Relaxed point defects in Ra4AsCuS3 (P-3m1)

Each is one defect in a periodic cell, named by the atoms that it adds and removes. Nearby atoms may have rearranged, and its site needn't be the most stable one. Unless it was free, the lattice is the bulk crystal's, which may come from another functional.

One S vacancy (As14Cu14Ra56S41), relaxed in r2SCAN:
125
Lattice="-11.4314 3.96 0 -9.1451 -7.9199 0 -2.2863 -3.96 32.8088" pbc="T T T"
Ra -9.141 -7.916 -0.001
Ra -16.009 -3.958 -0.001
Ra -6.858 -3.966 -0.001
Cu -11.434 -6.599 2.33
As -13.715 -5.282 2.345
As -9.147 -5.277 2.347
Cu -13.714 -2.64 2.334
Cu -9.147 -2.637 2.334
Cu -4.571 -2.638 2.33
As -16 -1.32 2.348
As -11.432 -1.32 2.34
As -6.859 -1.317 2.344
As -2.289 -1.321 2.344
Cu -11.433 1.317 2.334
Cu -6.858 1.318 2.33
As -9.147 2.637 2.348
Cu -18.29 -2.64 2.375
Ra -9.168 -7.931 4.646
Ra -15.983 -3.974 4.646
Ra -6.857 -3.935 4.646
Ra -11.431 -3.958 4.669
Ra -13.716 -0.001 4.669
Ra -9.146 -0.001 4.669
Ra -4.573 0 4.67
S -11.419 -6.599 6.638
S -9.139 -2.652 6.64
S -4.578 -2.652 6.638
S -13.731 -2.639 6.64
S -11.424 1.332 6.64
S -6.866 1.33 6.638
Ra -18.291 -5.302 8.602
Ra -13.718 -5.282 8.584
Ra -9.164 -5.269 8.602
Ra -15.985 -1.309 8.602
Ra -11.431 -1.32 8.58
Ra -6.857 -1.319 8.584
Ra -2.288 -1.319 8.584
S -9.142 -7.918 10.535
S -16.007 -3.958 10.535
S -11.426 -3.962 10.54
S -6.859 -3.963 10.535
S -13.722 -0.004 10.54
S -9.146 0.006 10.54
S -4.573 0 10.541
Ra -16.001 -6.6 12.503
Ra -11.433 -6.603 12.503
Ra -6.859 -6.6 12.501
Ra -13.717 -2.643 12.503
Ra -9.143 -2.638 12.503
Ra -4.574 -2.638 12.503
Ra -11.434 1.321 12.503
S -18.291 -5.28 14.447
S -9.145 -5.28 14.447
S -16.004 -1.32 14.447
S -11.431 -1.32 14.449
S -2.287 -1.32 14.45
S -13.717 -5.281 14.45
S -6.858 -1.319 14.45
Ra -13.718 -7.92 16.412
Ra -9.145 -7.92 16.41
Ra -16.004 -3.96 16.41
Ra -11.431 -3.96 16.41
Ra -6.858 -3.96 16.41
Ra -13.718 0 16.41
Ra -9.145 0 16.41
S -20.577 -6.6 18.357
S -16.004 -6.6 18.358
S -11.431 -6.6 18.358
S -6.859 -6.6 18.357
S -13.718 -2.64 18.357
S -9.145 -2.64 18.357
S -4.573 -2.64 18.358
Ra -11.431 -9.24 20.318
Ra -18.29 -5.28 20.318
Ra -13.718 -5.28 20.318
Ra -9.145 -5.28 20.318
Ra -16.004 -1.32 20.318
Ra -11.431 -1.32 20.317
Ra -6.859 -1.32 20.318
S -18.29 -7.92 22.265
S -13.718 -7.92 22.265
S -9.145 -7.92 22.265
S -16.004 -3.96 22.265
S -11.431 -3.96 22.265
S -6.859 -3.96 22.265
S -13.718 0 22.265
Ra -20.577 -6.6 24.224
Ra -16.004 -6.6 24.224
Ra -11.431 -6.6 24.224
Ra -6.859 -6.6 24.224
Ra -13.718 -2.64 24.224
Ra -9.145 -2.64 24.224
Ra -4.573 -2.64 24.224
S -16.004 -9.24 26.173
S -11.431 -9.24 26.173
S -18.29 -5.28 26.173
S -13.718 -5.28 26.173
S -9.145 -5.28 26.173
S -4.573 -5.28 26.173
S -11.431 -1.32 26.173
Ra -18.29 -7.92 28.131
Ra -13.718 -7.92 28.131
Ra -9.145 -7.92 28.13
Ra -16.004 -3.96 28.131
Ra -11.431 -3.96 28.131
Ra -6.859 -3.96 28.131
Ra -13.718 0 28.131
As -13.717 -10.56 30.472
Cu -16.005 -9.24 30.469
Cu -11.431 -9.24 30.47
As -20.576 -6.6 30.472
As -16.005 -6.601 30.472
As -11.43 -6.601 30.472
As -6.859 -6.601 30.472
Cu -18.29 -5.28 30.47
Cu -13.718 -5.28 30.47
Cu -9.145 -5.281 30.469
Cu -4.572 -5.28 30.469
As -13.718 -2.639 30.472
As -9.145 -2.639 30.472
Cu -11.431 -1.32 30.47
Ra -13.717 -7.92 32.801
Ra -16.005 -3.96 32.801
Ra -11.431 -3.959 32.801
Ra -6.859 -3.96 32.8
